Relaxed point defects in SrKSiTe3 (Cmcm)

Each is one defect in a periodic cell, named by the atoms that it adds and removes. Nearby atoms may have rearranged, and its site needn't be the most stable one. Unless it was free, the lattice is the bulk crystal's, which may come from another functional.

K in place of one Te atom (K13Si12Sr12Te35, charge +1), relaxed in r2SCAN:
72
Lattice="-13.4234 0 0 -6.7117 11.7866 0 0 0 -17.8654" pbc="T T T"
Sr -11.152 11.782 -17.85
Sr -8.885 7.891 -17.784
Si -6.785 3.88 -16.719
Si -13.407 7.862 -16.69
Si -13.067 0.232 -16.595
Te -1.988 1.256 -15.906
Te -6.792 1.48 -15.902
Te -8.907 5.019 -15.948
Te -4.755 5.131 -15.909
Te -13.424 5.443 -15.869
Te -15.515 9.027 -15.935
Te -11.374 9.08 -15.866
Te -6.588 9.515 -15.9
K -4.412 2.52 -13.495
K -13.435 2.715 -13.456
K -9.031 10.387 -13.49
K -15.853 6.527 -13.432
K -10.956 6.565 -13.411
K -17.722 10.262 -13.405
K -8.842 2.644 -13.342
Te -11.326 1.188 -11.029
Te -2.05 1.203 -10.954
Te -13.383 5.452 -10.982
Te -6.695 9.383 -10.973
Te -6.646 1.529 -10.942
Te -8.732 5.146 -10.906
Te -4.606 5.116 -10.94
Te -15.468 9.038 -10.927
Te -11.327 9.064 -10.927
Si -20.111 11.764 -10.164
Si -6.665 3.921 -10.121
Si -13.389 7.855 -10.146
Sr -15.601 11.767 -8.986
Sr -15.636 3.938 -8.937
Sr -11.143 3.911 -8.95
Sr -4.469 7.826 -8.947
Sr -8.919 7.852 -8.933
Sr -11.173 11.764 -8.934
Si -13.383 0.013 -7.809
Si -6.682 3.906 -7.771
Si -13.404 7.829 -7.79
Te -13.399 2.387 -6.978
Te -8.744 2.67 -7.005
Te -4.611 2.7 -6.988
Te -15.471 6.64 -6.987
Te -11.34 6.622 -6.999
Te -13.406 10.215 -6.969
Te -18.027 10.591 -7.047
Te -8.727 10.587 -7.013
Te -6.702 6.286 -6.936
K -11.115 1.314 -4.47
K -2.371 1.313 -4.464
K -9.118 5.224 -4.5
K -4.34 5.254 -4.462
K -15.803 9.227 -4.467
K -10.988 9.222 -4.49
Te -13.497 2.403 -2.029
Te -8.831 2.646 -1.972
Te -4.696 2.681 -1.977
Te -6.781 6.267 -2.019
Te -15.465 6.642 -1.973
Te -11.297 6.705 -1.951
Te -13.39 10.233 -2.005
Te -18.086 10.596 -1.962
Te -8.749 10.576 -1.898
Si -6.766 3.885 -1.201
Si -13.406 7.847 -1.181
Si -13.421 0.044 -1.054
Sr -11.272 3.954 -0.161
Sr -4.525 7.846 -0.056
Sr -15.642 11.698 -0.093
Sr -2.3 3.931 -0.016

K in place of one Te atom (K13Si12Sr12Te35, charge +3), relaxed in r2SCAN:
72
Lattice="-13.4234 0 0 -6.7117 11.7866 0 0 0 -17.8654" pbc="T T T"
Sr -4.534 0.036 -17.817
Sr -8.888 7.713 -17.671
Si -7.419 11.332 -17.158
Si -6.759 3.855 -16.694
Si -13.394 7.878 -16.717
Te -15.518 9.026 -15.957
Te -2.014 1.23 -15.896
Te -8.916 4.916 -15.897
Te -4.728 5.129 -15.897
Te -13.373 5.452 -15.909
Te -11.356 9.091 -15.884
Te -6.764 1.474 -15.83
Te -6.634 9.407 -15.838
K -4.505 2.575 -13.357
K -15.811 6.557 -13.381
K -13.496 2.853 -13.26
K -10.944 6.584 -13.344
K -17.654 10.226 -13.255
K -9.151 10.376 -13.324
K -8.848 2.62 -13.23
Te -11.361 1.187 -11.028
Te -13.383 5.474 -10.963
Te -6.721 9.375 -10.97
Te -2.083 1.195 -10.933
Te -6.656 1.528 -10.889
Te -4.607 5.136 -10.937
Te -8.719 5.175 -10.902
Te -15.461 9.05 -10.902
Te -11.331 9.079 -10.887
Si -6.713 11.753 -10.152
Si -6.665 3.938 -10.112
Si -13.389 7.87 -10.119
Sr -11.133 3.926 -8.96
Sr -15.628 11.78 -8.968
Sr -15.643 3.934 -8.933
Sr -4.475 7.824 -8.939
Sr -8.929 7.858 -8.897
Sr -11.187 11.77 -8.891
Si -13.387 0.014 -7.792
Si -6.68 3.947 -7.766
Si -13.421 7.819 -7.77
Te -13.378 2.395 -6.981
Te -8.734 2.7 -7.017
Te -4.626 2.721 -6.984
Te -15.481 6.611 -6.985
Te -11.36 6.606 -6.988
Te -13.436 10.216 -6.978
Te -18.045 10.57 -7.036
Te -8.728 10.599 -6.961
Te -6.701 6.319 -6.919
K -10.954 1.352 -4.629
K -2.401 1.446 -4.595
K -9.094 5.242 -4.558
K -15.75 9.175 -4.585
K -11.058 9.219 -4.635
K -4.368 5.285 -4.51
Te -13.412 2.459 -2.102
Te -13.34 10.261 -2.075
Te -8.794 2.637 -1.973
Te -4.652 2.693 -1.96
Te -6.783 6.261 -1.99
Te -15.388 6.637 -2.022
Te -11.215 6.83 -2.014
Te -17.914 10.612 -1.996
Te -8.622 10.573 -1.603
Si -13.135 0.156 -1.267
Si -6.741 3.875 -1.178
Si -13.359 7.888 -1.21
Sr -11.187 4.125 -0.275
Sr -4.459 7.777 -0.103
Sr -15.459 11.702 -0.105
Sr -2.28 3.989 -0.033

K in place of one Te atom (K13Si12Sr12Te35, charge -1), loosely relaxed in r2SCAN:
72
Lattice="-13.4234 0 0 -6.7117 11.7866 0 0 0 -17.8654" pbc="T T T"
Sr -15.586 3.907 -17.787
Sr -17.908 7.938 -17.824
Si -6.714 3.921 -16.749
Si -13.145 0.175 -16.593
Si -13.47 7.852 -16.158
Te -6.775 1.521 -15.952
Te -8.829 5.06 -16.012
Te -11.194 9.154 -15.954
Te -6.734 9.457 -15.96
Te -2.089 1.16 -15.931
Te -4.687 5.154 -15.904
Te -15.731 9.45 -15.935
Te -13.171 4.837 -15.825
K -15.517 6.655 -13.774
K -13.411 2.445 -13.564
K -4.391 2.543 -13.565
K -11.123 6.591 -13.62
K -8.885 2.654 -13.46
K -17.875 10.264 -13.503
K -9.089 10.351 -13.544
Te -11.329 1.168 -11.004
Te -2.066 1.191 -10.954
Te -6.657 1.546 -10.965
Te -4.613 5.13 -10.973
Te -13.4 5.459 -10.983
Te -6.733 9.38 -10.973
Te -8.754 5.142 -10.926
Te -15.477 9.04 -10.944
Te -11.338 9.043 -10.927
Si -6.703 11.759 -10.159
Si -6.671 3.94 -10.139
Si -13.411 7.852 -10.14
Sr -15.652 3.944 -8.964
Sr -11.168 3.921 -8.967
Sr -4.476 7.831 -8.973
Sr -15.608 11.774 -8.986
Sr -8.927 7.842 -8.939
Sr -11.19 11.758 -8.949
Si -6.69 3.919 -7.788
Si -13.418 7.839 -7.785
Si -20.111 11.78 -7.808
Te -13.415 2.374 -6.989
Te -8.762 2.71 -7.006
Te -4.623 2.708 -6.995
Te -15.487 6.648 -6.977
Te -11.349 6.636 -6.987
Te -18.036 10.582 -7.036
Te -8.753 10.577 -7.01
Te -6.691 6.29 -6.93
Te -13.428 10.219 -6.941
K -11.092 1.322 -4.459
K -2.381 1.306 -4.442
K -9.12 5.331 -4.413
K -4.24 5.279 -4.373
K -11.104 9.214 -4.36
K -15.75 9.153 -4.311
Te -13.471 2.384 -2.079
Te -8.728 2.704 -2.074
Te -4.601 2.712 -1.964
Te -6.681 6.319 -2.046
Te -18.111 10.597 -2.018
Te -8.767 10.576 -1.996
Te -11.408 6.706 -1.89
Te -13.42 10.17 -1.881
Te -15.465 6.66 -1.785
Si -6.674 3.932 -1.235
Si -0.024 0.029 -1.085
Si -13.436 7.846 -0.76
Sr -8.953 0.002 -0.156
Sr -11.199 3.933 -0.207
Sr -8.929 7.873 -0.017
Sr -11.168 11.751 -0.013

K in place of one Te atom (K13Si12Sr12Te35, charge -3), loosely relaxed in r2SCAN:
72
Lattice="-13.4234 0 0 -6.7117 11.7866 0 0 0 -17.8654" pbc="T T T"
Sr -8.922 7.915 -17.819
Sr -17.897 7.97 -17.797
Sr -11.148 11.767 -17.847
Sr -15.554 3.918 -17.739
Si -6.708 3.934 -16.732
Si -13.1 0.236 -16.635
Si -13.464 7.885 -16.122
Te -8.817 5.078 -15.993
Te -6.695 9.531 -15.956
Te -2.047 1.155 -15.934
Te -6.773 1.536 -15.937
Te -4.678 5.169 -15.897
Te -11.181 9.201 -15.864
Te -15.744 9.481 -15.866
Te -13.15 4.742 -15.708
K -15.525 6.648 -13.691
K -4.445 2.568 -13.47
K -11.085 6.569 -13.531
K -8.894 2.658 -13.394
K -13.455 2.355 -13.296
K -17.942 10.307 -13.294
K -8.944 10.424 -13.31
Te -10.994 1.287 -11.02
Te -13.419 5.451 -10.96
Te -2.441 1.384 -10.935
Te -6.703 1.57 -10.918
Te -8.757 5.154 -10.909
Te -4.654 5.171 -10.937
Te -6.689 8.948 -10.942
Te -15.466 9.024 -10.903
Te -11.346 9.029 -10.89
Si -6.725 11.674 -10.821
Si -6.69 3.957 -10.104
Si -13.408 7.834 -10.11
Sr -4.504 0.003 -8.968
Sr -11.153 3.859 -9.032
Sr -2.289 3.919 -8.992
Sr -15.62 11.78 -8.984
Sr -8.907 7.824 -8.934
Sr -4.475 7.82 -8.933
Si -6.712 11.746 -8.338
Si -13.413 7.812 -7.751
Si -6.71 3.935 -7.739
Te -13.438 2.289 -7.226
Te -18.114 10.61 -7.192
Te -8.721 10.605 -7.186
Te -8.778 2.716 -6.957
Te -11.35 6.584 -6.98
Te -4.658 2.712 -6.931
Te -15.474 6.61 -6.931
Te -13.42 10.202 -6.921
Te -6.693 6.293 -6.846
K -11.194 1.306 -4.635
K -2.295 1.281 -4.609
K -11.042 9.187 -4.454
K -9.133 5.309 -4.428
K -4.246 5.264 -4.388
K -15.77 9.184 -4.396
Te -13.465 2.395 -2.109
Te -8.733 2.709 -2.049
Te -6.682 6.33 -2.012
Te -18.103 10.638 -2.033
Te -8.784 10.581 -2.027
Te -4.582 2.724 -1.945
Te -13.394 10.186 -1.898
Te -15.448 6.685 -1.758
Te -11.39 6.712 -1.831
Si -6.667 3.934 -1.215
Si -0.041 0.04 -1.108
Si -13.419 7.882 -0.732
Sr -8.937 0.001 -0.138
Sr -11.208 3.906 -0.14

K in place of one Te atom (K13Si12Sr12Te35, charge +2, atomic moments summing to 0.4 μB), relaxed in r2SCAN:
72
Lattice="-13.4234 0 0 -6.7117 11.7866 0 0 0 -17.8654" pbc="T T T"
Sr -8.895 7.863 -17.805
Si -6.775 3.878 -16.715
Si -13.397 7.875 -16.703
Si -6.741 11.769 -16.721
Te -6.764 1.48 -15.892
Te -8.902 5.015 -15.945
Te -4.742 5.13 -15.898
Te -13.405 5.452 -15.886
Te -15.511 9.037 -15.945
Te -11.357 9.088 -15.877
Te -2.011 1.277 -15.84
Te -6.609 9.446 -15.807
K -4.463 2.552 -13.409
K -15.841 6.543 -13.402
K -10.947 6.571 -13.384
K -9.101 10.384 -13.383
K -8.814 2.66 -13.309
K -13.475 2.827 -13.31
K -17.648 10.234 -13.301
Te -11.329 1.191 -11.033
Te -13.382 5.458 -10.961
Te -6.695 9.378 -10.971
Te -2.057 1.201 -10.934
Te -6.653 1.524 -10.915
Te -8.732 5.148 -10.897
Te -4.609 5.123 -10.928
Te -15.462 9.036 -10.904
Te -11.327 9.065 -10.913
Si -20.109 11.759 -10.161
Si -6.668 3.922 -10.11
Si -13.384 7.858 -10.129
Sr -15.607 11.767 -8.971
Sr -15.641 3.935 -8.926
Sr -11.139 3.908 -8.944
Sr -8.919 7.848 -8.927
Sr -4.471 7.824 -8.934
Sr -11.177 11.763 -8.917
Si -13.379 0.01 -7.806
Si -6.685 3.912 -7.762
Si -13.402 7.824 -7.777
Te -13.397 2.385 -6.978
Te -8.742 2.67 -7.001
Te -4.618 2.7 -6.988
Te -15.469 6.63 -6.985
Te -11.34 6.61 -7
Te -13.41 10.214 -6.971
Te -18.031 10.58 -7.041
Te -8.721 10.582 -7.016
Te -6.703 6.292 -6.932
K -10.99 9.218 -4.577
K -11.066 1.326 -4.528
K -2.4 1.343 -4.52
K -9.098 5.23 -4.531
K -4.347 5.257 -4.483
K -15.779 9.213 -4.525
Te -13.351 10.24 -2.058
Te -13.481 2.389 -2.015
Te -8.822 2.656 -1.969
Te -4.681 2.69 -1.972
Te -6.769 6.272 -2.015
Te -15.439 6.654 -1.997
Te -11.278 6.755 -2.005
Te -8.765 10.55 -1.962
Te -18.06 10.603 -1.937
Si -0.014 0.01 -1.202
Si -6.754 3.89 -1.195
Si -13.387 7.868 -1.197
Sr -11.236 4.06 -0.226
Sr -4.494 7.813 -0.07
Sr -15.529 11.69 -0.137
Sr -2.298 3.969 -0.032
Sr -11.155 11.785 -0.008

K in place of one Te atom (K13Si12Sr12Te35, charge -2, atomic moments summing to 0.5 μB), loosely relaxed in r2SCAN:
72
Lattice="-13.4234 0 0 -6.7117 11.7866 0 0 0 -17.8654" pbc="T T T"
Sr -15.563 3.91 -17.764
Sr -8.921 7.899 -17.841
Sr -17.896 7.96 -17.811
Si -6.704 3.929 -16.739
Si -13.107 0.212 -16.61
Si -13.47 7.87 -16.159
Te -8.817 5.065 -15.995
Te -2.063 1.15 -15.933
Te -6.764 1.532 -15.936
Te -4.674 5.161 -15.899
Te -11.194 9.185 -15.907
Te -15.739 9.48 -15.896
Te -6.703 9.5 -15.944
Te -13.156 4.766 -15.756
K -15.519 6.647 -13.748
K -11.101 6.571 -13.6
K -4.402 2.552 -13.499
K -13.421 2.41 -13.425
K -8.922 2.63 -13.424
K -17.891 10.275 -13.389
K -9.037 10.381 -13.442
Te -11.143 1.228 -11.003
Te -4.637 5.158 -10.954
Te -13.418 5.445 -10.966
Te -2.265 1.268 -10.922
Te -6.689 1.556 -10.939
Te -8.757 5.153 -10.921
Te -15.477 9.034 -10.915
Te -11.348 9.039 -10.903
Te -6.73 9.174 -10.942
Si -6.717 11.724 -10.428
Si -6.685 3.949 -10.13
Si -13.413 7.838 -10.133
Sr -11.158 3.88 -9.013
Sr -2.266 3.916 -8.99
Sr -4.491 7.834 -8.964
Sr -15.622 11.776 -8.989
Sr -11.205 11.774 -8.957
Sr -8.929 7.834 -8.935
Si -6.703 11.766 -8.028
Si -6.705 3.931 -7.774
Si -13.426 7.819 -7.779
Te -13.422 2.341 -7.092
Te -18.074 10.591 -7.1
Te -8.743 10.59 -7.075
Te -8.772 2.71 -6.994
Te -4.646 2.714 -6.978
Te -15.497 6.623 -6.985
Te -11.363 6.598 -7.002
Te -6.699 6.297 -6.902
Te -13.427 10.206 -6.944
K -11.12 1.321 -4.533
K -2.354 1.308 -4.502
K -9.131 5.323 -4.421
K -4.246 5.28 -4.379
K -15.76 9.173 -4.368
K -11.073 9.201 -4.401
Te -13.454 2.384 -2.096
Te -8.724 2.707 -2.068
Te -4.588 2.721 -1.964
Te -6.681 6.327 -2.034
Te -18.102 10.625 -2.03
Te -8.766 10.578 -2.018
Te -11.389 6.708 -1.867
Te -13.406 10.185 -1.914
Te -15.451 6.674 -1.788
Si -6.666 3.936 -1.225
Si -0.026 0.033 -1.091
Si -13.422 7.871 -0.767
Sr -11.194 3.916 -0.168
Sr -8.936 0.009 -0.146
Sr -11.155 11.76 -0.004

Sr in place of one K atom (K11Si12Sr13Te36, charge +1), relaxed in r2SCAN:
72
Lattice="-13.4234 0 0 -6.7117 11.7866 0 0 0 -17.8654" pbc="T T T"
Sr -8.944 0.003 -17.86
Sr -11.207 3.9 -17.862
Sr -2.24 3.936 -17.796
Sr -8.912 7.867 -17.847
Sr -11.188 11.779 -17.792
Si -13.42 0.001 -16.677
Si -6.73 3.937 -16.635
Si -13.403 7.84 -16.618
Te -11.356 1.208 -15.886
Te -2.051 1.228 -15.873
Te -4.685 5.18 -15.857
Te -15.465 9.07 -15.878
Te -6.728 1.552 -15.821
Te -8.835 5.151 -15.845
Te -11.318 9.001 -15.758
Te -6.69 9.405 -15.842
Te -13.37 5.466 -15.72
K -9.1 2.483 -13.401
K -4.325 2.583 -13.401
K -15.9 6.533 -13.401
Sr -11.046 6.504 -13.401
K -17.741 10.434 -13.401
K -8.982 10.533 -13.4
Te -13.371 5.467 -11.085
Te -6.728 1.551 -10.982
Te -8.832 5.155 -10.96
Te -11.316 9 -11.046
Te -6.691 9.407 -10.959
Te -11.352 1.209 -10.918
Te -2.05 1.23 -10.929
Te -4.684 5.178 -10.944
Te -15.461 9.073 -10.925
Si -6.73 3.937 -10.169
Si -13.4 7.841 -10.185
Si -13.417 0.004 -10.127
Sr -15.662 3.936 -9.006
Sr -8.912 7.868 -8.953
Sr -11.187 11.779 -9.014
Sr -8.943 0.006 -8.942
Sr -11.206 3.902 -8.945
Sr -17.894 7.872 -8.939
Si -0.012 0.006 -7.777
Si -6.736 3.945 -7.81
Si -13.383 7.833 -7.824
Te -4.656 2.722 -7.074
Te -13.464 2.393 -6.957
Te -8.783 2.727 -6.995
Te -6.712 6.317 -6.954
Te -15.448 6.629 -7.036
Te -11.327 6.632 -7.022
Te -13.397 10.216 -7.004
Te -18.078 10.587 -6.977
Te -8.802 10.589 -7.009
K -2.419 1.348 -4.47
K -11.082 1.361 -4.469
K -4.346 5.235 -4.469
K -9.082 5.272 -4.469
K -15.772 9.192 -4.47
K -11.046 9.188 -4.47
Te -13.466 2.391 -1.98
Te -6.714 6.315 -1.983
Te -18.077 10.584 -1.961
Te -8.785 2.721 -1.944
Te -4.659 2.724 -1.866
Te -15.449 6.627 -1.901
Te -11.327 6.634 -1.916
Te -13.397 10.214 -1.935
Te -8.8 10.584 -1.929
Si -0.011 0.004 -1.161
Si -6.739 3.943 -1.128
Si -13.384 7.832 -1.113
Sr -17.896 7.871 0.001

Sr in place of one Si atom (K12Si11Sr13Te36, charge +2), loosely relaxed in r2SCAN:
72
Lattice="-13.4234 0 0 -6.7117 11.7866 0 0 0 -17.8654" pbc="T T T"
Sr -9.139 0.018 -17.676
Sr -10.961 3.954 -17.653
Si -6.58 3.88 -16.722
Si -13.439 7.741 -16.67
Te -7.086 10.768 -16.595
Te -11.335 8.934 -15.951
Te -6.684 1.488 -15.919
Te -4.383 4.832 -15.893
Te -8.414 5.433 -15.932
Te -15.511 8.953 -15.901
Te -2.147 0.994 -15.796
Te -13.446 5.332 -15.813
Te -11.06 1.596 -15.475
Sr -13.355 2.589 -13.5
K -8.684 2.898 -13.476
K -10.968 6.447 -13.435
K -15.944 6.53 -13.364
K -17.369 10.632 -13.398
K -4.559 2.425 -13.328
K -9.293 10.252 -13.333
Te -2.069 1.223 -11.061
Te -6.674 9.431 -11.077
Te -11.414 1.295 -10.982
Te -13.462 5.378 -11.011
Te -6.826 1.511 -10.918
Te -4.677 5.056 -10.928
Te -8.785 5.204 -10.876
Te -15.537 9.007 -10.905
Te -11.393 8.982 -10.935
Si -13.467 7.797 -10.164
Si -6.725 11.777 -10.176
Si -6.763 3.909 -10.106
Sr -4.542 7.782 -8.97
Sr -11.295 11.753 -9.009
Sr -2.272 3.889 -8.933
Sr -11.179 3.971 -8.921
Sr -8.933 7.895 -8.931
Sr -15.732 11.758 -8.948
Si -0.051 0.012 -7.818
Si -6.759 3.895 -7.762
Si -13.467 7.79 -7.807
Te -8.858 10.648 -7.059
Te -13.398 2.384 -6.984
Te -4.696 2.648 -7.025
Te -8.82 2.671 -6.982
Te -15.531 6.589 -7.016
Te -11.378 6.653 -6.997
Te -13.505 10.188 -7.025
Te -18.157 10.526 -7.044
Te -6.759 6.278 -6.932
K -11.008 1.214 -4.46
K -2.316 1.464 -4.54
K -9.124 5.21 -4.461
K -4.381 5.188 -4.547
K -15.84 9.079 -4.492
K -11.222 9.182 -4.503
Te -8.918 10.608 -2.217
Te -15.357 6.361 -2.062
Te -4.603 2.611 -2.016
Te -6.648 6.23 -2.041
Te -8.744 2.64 -1.907
Te -11.312 6.564 -1.925
Te -13.603 10.1 -1.918
Te -13.188 2.088 -1.766
Te -18.149 10.221 -1.771
Si -6.645 3.844 -1.203
Si -13.419 7.702 -1.164
Si -6.813 11.469 -1.188
Sr -8.877 7.951 -0.196
Sr -15.508 3.677 -0.102
Sr -4.26 7.43 -0.07
Sr -11.325 11.673 -0.075

Sr in place of one Si atom (K12Si11Sr13Te36, charge -2), loosely relaxed in r2SCAN:
72
Lattice="-13.4234 0 0 -6.7117 11.7866 0 0 0 -17.8654" pbc="T T T"
Sr -11.189 3.83 -17.824
Sr -2.234 3.821 -17.833
Sr -8.845 7.943 -17.797
Sr -4.566 7.918 -17.81
Si -6.71 3.94 -16.751
Si -13.424 7.834 -16.688
Sr -20.101 11.761 -16.207
Te -6.696 1.559 -15.976
Te -4.641 5.144 -15.998
Te -8.772 5.163 -16.004
Te -15.478 9.066 -15.916
Te -11.375 9.075 -15.905
Te -13.428 5.452 -15.845
Te -2.58 1.419 -15.664
Te -10.805 1.465 -15.628
Te -6.69 8.764 -15.433
K -15.885 6.485 -13.503
K -10.969 6.469 -13.505
K -4.564 2.724 -13.409
K -8.784 2.768 -13.409
K -17.612 10.44 -13.42
K -9.176 10.417 -13.433
Te -13.417 5.475 -10.956
Te -11.357 1.209 -10.88
Te -2.072 1.198 -10.869
Te -6.701 1.554 -10.851
Te -15.497 9.042 -10.86
Te -11.357 9.052 -10.875
Te -6.694 9.414 -10.913
Te -8.777 5.174 -10.826
Te -4.655 5.173 -10.841
Si -13.419 0.003 -10.078
Si -6.712 3.95 -10.052
Si -13.421 7.84 -10.093
Sr -8.956 0.002 -8.91
Sr -15.643 3.921 -8.935
Sr -11.208 3.912 -8.922
Sr -8.923 7.887 -8.903
Sr -4.499 7.868 -8.888
Sr -11.182 11.774 -8.9
Si -0.003 -0.001 -7.736
Si -6.717 3.936 -7.708
Si -13.426 7.844 -7.744
Te -4.639 2.729 -6.952
Te -15.488 6.632 -6.954
Te -11.352 6.644 -6.962
Te -13.434 2.382 -6.906
Te -8.786 2.723 -6.938
Te -6.724 6.315 -6.873
Te -13.432 10.224 -6.911
Te -18.065 10.58 -6.948
Te -8.78 10.578 -6.937
K -11.069 1.335 -4.399
K -2.394 1.355 -4.41
K -9.158 5.3 -4.388
K -4.301 5.299 -4.392
K -15.793 9.172 -4.385
K -11.099 9.16 -4.396
Te -13.437 2.478 -2.164
Te -8.839 10.526 -2.155
Te -6.725 6.339 -2.059
Te -18.033 10.541 -2.094
Te -8.775 2.72 -2.03
Te -4.663 2.723 -2.031
Te -13.439 10.216 -1.986
Te -15.507 6.616 -1.905
Te -11.334 6.632 -1.89
Si -0.038 0.016 -1.295
Si -6.72 3.95 -1.232
Si -13.427 7.827 -1.167
Sr -8.985 0.03 0
Sr -4.436 0.016 -0.026

Sr in place of one Si atom (K12Si11Sr13Te36, charge +3, atomic moments summing to 0.6 μB), relaxed in r2SCAN:
72
Lattice="-13.4234 0 0 -6.7117 11.7866 0 0 0 -17.8654" pbc="T T T"
Sr -11.327 11.698 -17.862
Sr -11.017 3.929 -17.768
Sr -15.713 11.736 -17.772
Si -6.631 3.843 -16.709
Si -13.407 7.732 -16.671
Te -6.914 11.196 -16.53
Te -4.457 4.857 -15.896
Te -8.539 5.297 -15.91
Te -15.483 8.943 -15.905
Te -11.307 8.93 -15.939
Te -6.751 1.469 -15.848
Te -13.424 5.317 -15.822
Te -2.185 1.196 -15.746
Te -11.207 1.402 -15.585
Sr -13.414 2.691 -13.363
K -8.812 2.794 -13.393
K -15.955 6.516 -13.361
K -10.96 6.49 -13.397
K -4.598 2.475 -13.296
K -9.302 10.315 -13.33
K -17.358 10.533 -13.318
Te -2.065 1.229 -11.057
Te -6.674 9.422 -11.097
Te -11.4 1.293 -11.006
Te -13.457 5.361 -11.006
Te -6.822 1.489 -10.917
Te -4.669 5.053 -10.923
Te -8.773 5.19 -10.889
Te -15.52 8.986 -10.895
Te -11.381 8.977 -10.936
Si -13.447 7.789 -10.158
Si -6.719 11.766 -10.197
Si -6.753 3.893 -10.115
Sr -4.53 7.768 -8.967
Sr -11.294 11.739 -9.007
Sr -2.276 3.879 -8.917
Sr -11.163 3.963 -8.918
Sr -8.918 7.876 -8.935
Sr -15.713 11.737 -8.942
Si -0.032 0.01 -7.834
Si -6.742 3.881 -7.77
Si -13.448 7.766 -7.801
Te -18.149 10.513 -7.059
Te -8.837 10.64 -7.082
Te -13.394 2.376 -6.995
Te -4.693 2.621 -7.02
Te -8.803 2.655 -6.999
Te -15.514 6.573 -7.012
Te -11.356 6.635 -6.995
Te -13.486 10.168 -7.032
Te -6.741 6.263 -6.938
K -2.335 1.404 -4.554
K -10.97 1.229 -4.535
K -9.098 5.194 -4.498
K -4.383 5.157 -4.549
K -15.814 9.092 -4.527
K -11.167 9.2 -4.542
Te -15.383 6.424 -2.079
Te -4.619 2.579 -1.991
Te -6.656 6.206 -2.013
Te -11.334 6.533 -1.977
Te -8.896 10.602 -2.048
Te -13.236 2.21 -1.914
Te -8.75 2.613 -1.928
Te -13.512 10.097 -1.929
Te -18.154 10.311 -1.713
Si -6.662 3.813 -1.191
Si -13.409 7.699 -1.168
Si -6.788 11.627 -1.221
Sr -8.936 7.816 -0.194
Sr -15.552 3.755 -0.135
Sr -4.274 7.463 -0.072

Sr in place of one Si atom (K12Si11Sr13Te36, charge +1, atomic moments summing to 0.6 μB), loosely relaxed in r2SCAN:
72
Lattice="-13.4234 0 0 -6.7117 11.7866 0 0 0 -17.8654" pbc="T T T"
Sr -2.174 3.742 -17.845
Sr -11.188 11.705 -17.837
Sr -9.133 0.024 -17.73
Sr -11.056 3.899 -17.677
Si -6.641 3.933 -16.727
Si -13.447 7.776 -16.646
Te -6.804 10.207 -16.646
Te -6.692 1.532 -15.946
Te -4.536 5.059 -15.912
Te -8.558 5.37 -15.935
Te -11.335 8.938 -15.92
Te -15.511 9.002 -15.887
Te -13.449 5.369 -15.78
Te -2.139 1.131 -15.709
Te -11.098 1.525 -15.513
Sr -13.394 2.558 -13.576
K -8.74 2.815 -13.484
K -9.196 10.292 -13.456
K -17.57 10.537 -13.492
K -4.524 2.501 -13.448
K -10.951 6.446 -13.436
K -15.932 6.534 -13.403
Te -2.067 1.23 -11.04
Te -11.416 1.275 -11.007
Te -6.77 1.508 -10.956
Te -13.453 5.38 -11.01
Te -11.365 8.987 -10.96
Te -6.693 9.421 -11.049
Te -4.655 5.062 -10.934
Te -8.767 5.176 -10.882
Te -15.519 9.017 -10.94
Si -13.447 7.806 -10.189
Si -6.728 11.78 -10.171
Si -6.733 3.894 -10.12
Sr -4.52 7.791 -8.983
Sr -11.261 11.747 -9.023
Sr -15.705 11.764 -8.996
Sr -2.266 3.886 -8.929
Sr -11.175 3.953 -8.933
Sr -8.925 7.877 -8.932
Si -0.032 0.004 -7.815
Si -6.731 3.876 -7.774
Si -13.454 7.799 -7.831
Te -18.117 10.544 -7.067
Te -8.837 10.633 -7.05
Te -13.399 2.379 -6.975
Te -4.676 2.63 -7.006
Te -8.802 2.66 -7.003
Te -15.513 6.596 -7.026
Te -11.373 6.651 -7.006
Te -13.482 10.194 -7.042
Te -6.729 6.261 -6.946
K -9.125 5.217 -4.464
K -4.345 5.184 -4.498
K -15.74 9.081 -4.469
K -11.196 9.184 -4.455
K -11.061 1.258 -4.412
K -2.262 1.424 -4.426
Te -8.86 10.536 -2.16
Te -6.672 6.25 -2.081
Te -18.02 10.343 -2.064
Te -4.627 2.616 -1.966
Te -8.77 2.671 -1.925
Te -15.495 6.477 -1.921
Te -11.412 6.513 -1.94
Te -13.513 10.143 -1.868
Te -13.277 1.995 -1.582
Si -6.678 3.881 -1.207
Si -13.461 7.73 -1.136
Si -6.71 11.301 -1.093
Sr -8.934 7.875 -0.193
Sr -4.484 7.749 -0.022
